Relaxed structures: amorphous Co66B22Ti12

A learned potential made each cell by melting and quenching, and DFT then relaxed it at 0 K.

A cell of the glass, with its volume free (22 B, 66 Co and 12 Ti atoms), relaxed in r2SCAN:
100
Lattice="10.0622 0 0 0 10.0622 0 0 0 10.0622" pbc="T T T"
Co 4.987 4.176 0.145
Co 9.896 0.247 0.239
Co 7.526 4.837 0.239
Co 8.378 2.109 0.317
Co 1.392 6.122 0.332
Co 7.664 7.179 0.425
B 6.694 3.068 0.531
Co 2.36 3.732 0.517
Ti 7.384 10.006 0.759
B 9.298 5.755 0.901
Co 5.146 1.916 1.035
Co 0.626 2.23 1.133
B 6.062 5.807 1.346
B 1.805 7.752 1.375
Co 9.732 7.757 1.412
Ti 3.556 5.737 1.584
Co 4.236 10.025 1.693
Ti 5.697 8.035 1.754
B 4.015 3.45 1.877
Co 2.818 1.794 2.126
B 7.014 2.087 2.073
Co 0.615 4.774 2.15
Co 8.642 3.501 2.193
Co 6.103 4.021 2.297
Co 7.932 5.897 2.422
Ti 1.463 9.834 2.436
Co 8.838 1.001 2.643
Co 3.362 7.996 2.565
B 2.416 3.77 2.658
Co 7.889 8.496 2.846
Co 6.39 0.365 3.064
Co 1.249 6.851 3.064
Co 4.827 2.123 3.352
Co 0.805 2.761 3.389
Co 5.547 6.328 3.374
B 9.331 6.967 3.458
Co 4.079 4.448 3.694
B 3.405 6.421 3.784
Co 9.92 8.892 3.889
B 6.85 4.851 4.022
Co 3.714 9.965 3.985
Co 7.174 2.688 4.104
B 0.224 0.978 4.158
B 9.12 2.318 4.207
B 4.446 7.819 4.27
Co 1.923 5.004 4.419
Ti 9.366 4.64 4.451
Co 7.689 6.677 4.645
Co 6.315 8.643 4.591
Ti 2.749 2.261 4.757
Ti 2.263 7.959 5.147
Ti 8.253 0.388 5.301
Co 5.379 0.964 5.282
Co 5.278 3.548 5.295
Co 0.037 6.804 5.376
Co 1.344 0.103 5.485
Co 4.176 6.01 5.606
B 8.371 2.902 5.761
B 9.987 8.838 5.824
Co 0.228 2.273 5.883
B 3.217 0.221 5.962
Co 7.255 4.59 5.987
Co 4.46 8.741 6.049
B 1.264 3.954 6.06
B 8.472 6.138 6.401
Co 6.171 7 6.484
Co 3.241 4.054 6.57
Co 6.743 2.174 6.715
B 4.584 2.557 6.831
Co 1.776 5.876 6.771
Co 8.376 8.154 6.766
Co 6.459 9.619 6.915
Co 9.521 4.456 6.961
B 8.779 1.918 7.142
Co 2.223 1.696 7.203
Co 0.74 7.99 7.366
Co 0.066 0.155 7.54
Co 4.449 0.764 7.53
Ti 5.479 4.599 7.709
Co 4 7.052 7.683
Co 2.611 9.254 7.724
B 4.681 8.887 8.044
Co 7.516 5.98 8.149
Co 1.511 3.825 8.235
Co 7.924 0.631 8.407
Co 7.951 3.453 8.419
B 2.084 7.046 8.48
Ti 9.867 6.253 8.606
Co 0.022 2.14 8.673
Co 3.732 2.863 8.724
Co 6.518 8.207 8.747
Co 5.932 2.126 8.885
Co 3.171 5.318 8.929
Co 8.859 8.564 9.013
Co 5.415 6.372 9.618
Co 5.245 10.005 9.619
Ti 2.436 0.958 9.721
Co 1.181 8.574 9.658
Co 9.893 4.101 9.97
Ti 3.542 8.122 9.963

A cell of the glass, with its volume free (22 B, 66 Co and 12 Ti atoms), relaxed in r2SCAN:
100
Lattice="10.0573 0 0 0 10.0573 0 0 0 10.0573" pbc="T T T"
Co 5.942 3.458 0.029
Co 8.495 6.358 0.067
B 6.654 7.447 0.241
Co 5.477 9.719 0.266
Co 7.286 1.451 0.505
Co 4.6 7.292 0.565
Co 9.584 2.054 0.739
Co 2.097 6.371 0.704
Co 0.142 4.561 0.861
Co 1.709 8.762 0.933
Co 4.19 1.926 1.086
Co 2.432 3.912 1.469
B 4.551 3.884 1.471
Ti 6.365 5.538 1.537
Co 0.123 7.025 1.7
Co 3.676 9.559 1.733
Ti 9.561 9.665 1.675
Co 7.969 3.565 1.849
B 7.286 9.76 1.802
Co 1.727 1.119 1.854
B 6.057 2.968 1.916
Co 3.938 5.657 2.149
B 3.222 7.624 2.137
Co 7.872 7.669 2.053
Co 5.863 0.879 2.376
B 1.089 5.223 2.507
B 2.951 2.466 2.712
Ti 5.588 8.354 2.658
Co 8.214 1.403 2.865
Ti 0.415 3.033 2.904
Co 8.903 5.428 2.95
Co 1.419 9.048 3.272
Co 4.75 2.991 3.424
Co 1.967 6.709 3.426
B 6.807 2.75 3.486
Co 3.831 0.724 3.647
Co 2.571 4.428 3.822
Co 6.632 4.803 3.881
Co 9.532 7.535 3.909
Co 7.865 9.414 3.916
Co 4.758 6.292 4.082
Co 3.533 8.38 4.133
Co 0.079 0.851 4.179
Co 7.113 7.195 4.374
Co 2.268 2.277 4.524
Co 8.589 3.256 4.483
Co 6.175 1.072 4.62
B 5.299 8.085 5.038
Ti 0.631 5.033 5.233
Co 4.465 4.308 5.281
B 4.647 9.73 5.343
Co 8.341 5.495 5.395
Ti 2.256 0.03 5.525
Co 3.002 6.078 5.629
Co 1.463 7.667 5.591
Co 9.71 9.139 5.671
Co 4.192 1.779 5.896
Co 0.411 2.56 5.916
Ti 6.458 3.306 5.887
B 9.47 7.102 5.878
Ti 8.307 1.132 6.066
Co 6.503 9.082 6.221
Co 2.579 3.634 6.392
Ti 5.813 6.267 6.472
B 6.083 1.119 6.616
Co 3.882 8.067 6.675
B 8.964 3.671 6.814
B 0.416 0.7 6.884
B 0.158 7.851 7.281
Co 7.478 4.905 7.422
Co 4.039 5.088 7.529
Co 9.645 5.942 7.5
Co 2.049 1.705 7.649
Co 1.632 9.196 7.623
Ti 4.342 0.155 7.759
Ti 7.895 7.487 7.91
Co 0.75 3.996 8.014
Co 2.03 6.574 7.963
Co 9.209 9.566 7.963
Co 6.892 2.452 8.068
B 5.781 4.168 8.135
Co 9.527 1.993 8.174
Co 6.897 0.209 8.324
Co 4.355 2.697 8.27
B 2.699 3.722 8.455
B 4.267 6.772 8.499
Co 5.688 8.194 8.53
Co 6.038 5.851 9.131
Co 3.157 8.355 9.186
B 0.422 5.751 9.313
B 5.526 1.514 9.417
Ti 8.355 3.944 9.367
Co 0.24 7.811 9.352
Co 0.757 0.323 9.543
B 8.748 0.684 9.479
B 1.836 4.701 9.625
Co 3.021 0.629 9.681
Co 1.57 2.564 9.844
Co 3.917 4.887 9.85
Co 7.917 8.954 10.032

A cell of the glass, with its volume free (22 B, 66 Co and 12 Ti atoms), relaxed in r2SCAN:
100
Lattice="10.0732 0 0 0 10.0732 0 0 0 10.0732" pbc="T T T"
Co 6.153 0.359 0.168
Co 8.705 4.127 0.333
B 7.007 5.117 0.543
Co 3 9.048 0.531
B 2.247 7.176 0.591
B 5.075 8.733 0.598
B 2.832 1.01 0.692
B 0.173 2.589 0.68
B 7.096 8.641 0.688
Ti 0.577 0.27 0.837
Co 0.171 6.234 0.881
Ti 4.821 4.794 0.998
Co 4.564 2.206 1.112
Co 8.192 0.12 1.323
B 4.387 0.141 1.433
Co 6.217 6.967 1.356
Co 2.43 5.373 1.496
Co 2.125 2.703 1.613
B 6.506 1.351 1.835
Co 8.634 2.231 1.845
Co 1.299 8.135 2.087
Co 0.131 4.027 2.235
Co 6.472 3.354 2.275
Ti 8.748 8.092 2.262
Co 6.111 9.297 2.349
Ti 4.029 7.799 2.498
Co 2.441 0.238 2.602
Ti 7.955 5.355 2.72
Co 4.024 3.678 3.119
Co 9.827 0.078 3.156
Co 4.829 1.214 3.199
Co 0.668 6.133 3.16
Co 5.419 5.587 3.36
Co 0.73 2.016 3.547
Co 7.47 0.799 3.642
B 2.904 2.045 3.632
Co 2.987 5.99 3.706
Co 8.444 3.145 3.936
Co 1.764 4.044 3.901
Co 6.691 7.487 3.995
B 9.769 4.634 4.3
Co 9.062 6.623 4.514
Ti 1.07 8.438 4.496
Co 4.996 9.162 4.455
Co 6.203 3.813 4.585
B 4.829 6.94 4.701
B 5.893 0.848 4.824
B 9.029 1.359 4.831
Co 8.787 8.926 4.829
Co 2.978 0.276 4.852
Co 4.53 2.361 5.212
Co 3.111 7.675 5.244
Co 2.242 2.497 5.59
Ti 3.827 4.761 5.636
Co 0.633 0.581 5.651
Co 0.024 3.116 5.704
Co 7.191 2.016 5.764
B 7.587 7.163 5.76
Ti 1.074 5.818 5.945
Ti 8.208 4.725 6.127
Co 5.929 5.725 6.106
Ti 7.222 9.51 6.31
Co 5.399 7.992 6.445
B 3.635 9.15 6.397
Co 4.981 0.598 6.638
Co 9.389 7.422 6.73
B 9.736 9.298 6.704
Co 8.941 1.324 7.067
Co 1.611 8.406 7.129
Co 2.573 0.693 7.205
B 0.956 2.078 7.236
Co 5.817 3.252 7.153
Co 3.415 6.704 7.35
Co 3.602 2.849 7.444
Co 1.713 4.114 7.569
Co 7.406 6.864 7.711
B 7.705 2.763 7.913
B 5.34 6.744 8.002
Co 6.759 1.044 8.147
Co 9.589 3.491 8.134
Co 0.482 0.213 8.224
Co 4.638 4.892 8.333
Co 4.033 9.01 8.314
Co 9.704 5.829 8.441
Co 7.211 4.672 8.556
Ti 4.345 1.31 9.03
Co 1.992 5.983 8.994
B 2.527 7.935 8.968
Co 6.185 8.288 9.013
Ti 8.519 9.235 8.975
B 2.261 10.072 9.121
Co 1.573 2.042 9.228
Co 8.86 1.657 9.52
B 6.097 6.156 9.507
Co 0.647 8.155 9.613
Co 3.192 3.73 9.653
Co 4.182 6.982 9.863
Co 6.651 2.799 10.015
Co 0.953 4.229 10.001
Co 8.189 6.775 10.025

A cell of the glass, with its volume free (22 B, 66 Co and 12 Ti atoms), relaxed in r2SCAN:
100
Lattice="10.0473 0 0 0 10.0473 0 0 0 10.0473" pbc="T T T"
B 5.974 3.754 0.417
Co 3.836 4.118 0.388
Co 7.516 5.081 0.467
Co 5.225 6.291 0.652
B 1.829 4.13 0.862
Co 0.731 8.049 0.894
Co 4.53 9.964 0.863
Co 2.702 6.11 1.036
Co 2.933 2.101 1.213
Co 8.388 7.135 1.214
Co 6.589 8.546 1.245
Co 0.355 5.56 1.285
Co 1.101 0.478 1.377
B 4.604 7.939 1.431
Ti 7.85 2.611 1.475
Co 5.371 2.225 1.565
Co 0.567 2.789 1.671
Ti 8.838 9.669 1.698
Co 2.876 8.739 2.143
B 6.095 6.957 2.46
Co 6.655 0.503 2.618
Ti 5.705 4.487 2.578
Co 2.439 4.118 2.862
Co 7.756 5.658 2.868
Co 4.11 6.392 2.873
Co 1.621 6.77 2.874
B 4.029 2.806 3.018
Co 4.262 0.749 3.074
Co 9.588 1.338 3.279
Co 2.052 1.389 3.251
Ti 9.65 4.44 3.274
Co 9.561 7.325 3.272
Co 5.013 8.562 3.371
Co 1.021 9.181 3.353
Co 7.467 8.356 3.609
Co 7.891 2.96 3.953
B 9.252 9.481 4.088
B 7.847 0.634 4.259
Co 5.693 2.278 4.285
B 2.806 5.689 4.256
Co 6.156 6.431 4.448
Co 4.296 4.386 4.548
Co 0.92 2.931 4.637
Co 2.75 7.638 4.68
B 7.366 4.753 4.825
Co 3.212 9.779 4.845
Co 0.943 5.657 4.925
B 4.296 6.327 4.969
Co 5.933 9.957 5.022
B 2.361 4.264 5.111
Co 8.5 6.47 5.222
Co 1.01 0.478 5.313
Ti 3.273 2.209 5.271
B 6.937 8.019 5.585
Co 9.086 1.75 5.697
Ti 0.515 8.113 5.701
Co 9.251 4.204 5.82
Co 8.356 9.466 5.833
B 7.172 1.144 5.97
B 5.172 3.369 5.974
Co 4.845 7.95 5.969
Co 7.157 3.178 6.226
B 4.386 9.98 6.447
Co 5.462 5.303 6.49
B 0.933 1.991 6.667
Co 1.437 3.905 6.829
Ti 2.807 6.195 6.839
Co 5.406 1.602 6.917
B 6.51 6.946 6.954
Co 0.2 6.086 7.087
Co 2.653 8.804 7.079
Co 2.766 1.161 7.344
Co 8.429 7.61 7.352
Co 0.246 0.21 7.631
B 5.799 3.507 7.609
Ti 6.457 9.217 7.576
Co 3.703 3.799 7.66
Ti 7.857 5.055 7.712
Co 9.447 2.755 7.815
Co 7.99 0.926 7.893
B 0.1 4.529 8.221
Co 4.828 7.16 8.196
Co 0.782 8.059 8.372
Co 4.402 9.771 8.481
Co 5.63 4.915 8.896
Co 7.185 2.848 9.014
B 3.75 5.643 9.049
Ti 1.55 2.601 9.078
Co 1.784 5.178 9.076
Co 7.01 7.062 9.212
Ti 4.638 2.015 9.278
Co 9.5 6.392 9.345
Co 8.598 8.88 9.363
Co 2.263 0.164 9.51
Ti 2.996 7.837 9.572
B 5.353 8.388 9.737
B 0.328 9.669 9.691
Co 9.334 1.382 9.854
Co 6.774 0.536 9.994
Co 9.44 3.915 9.966
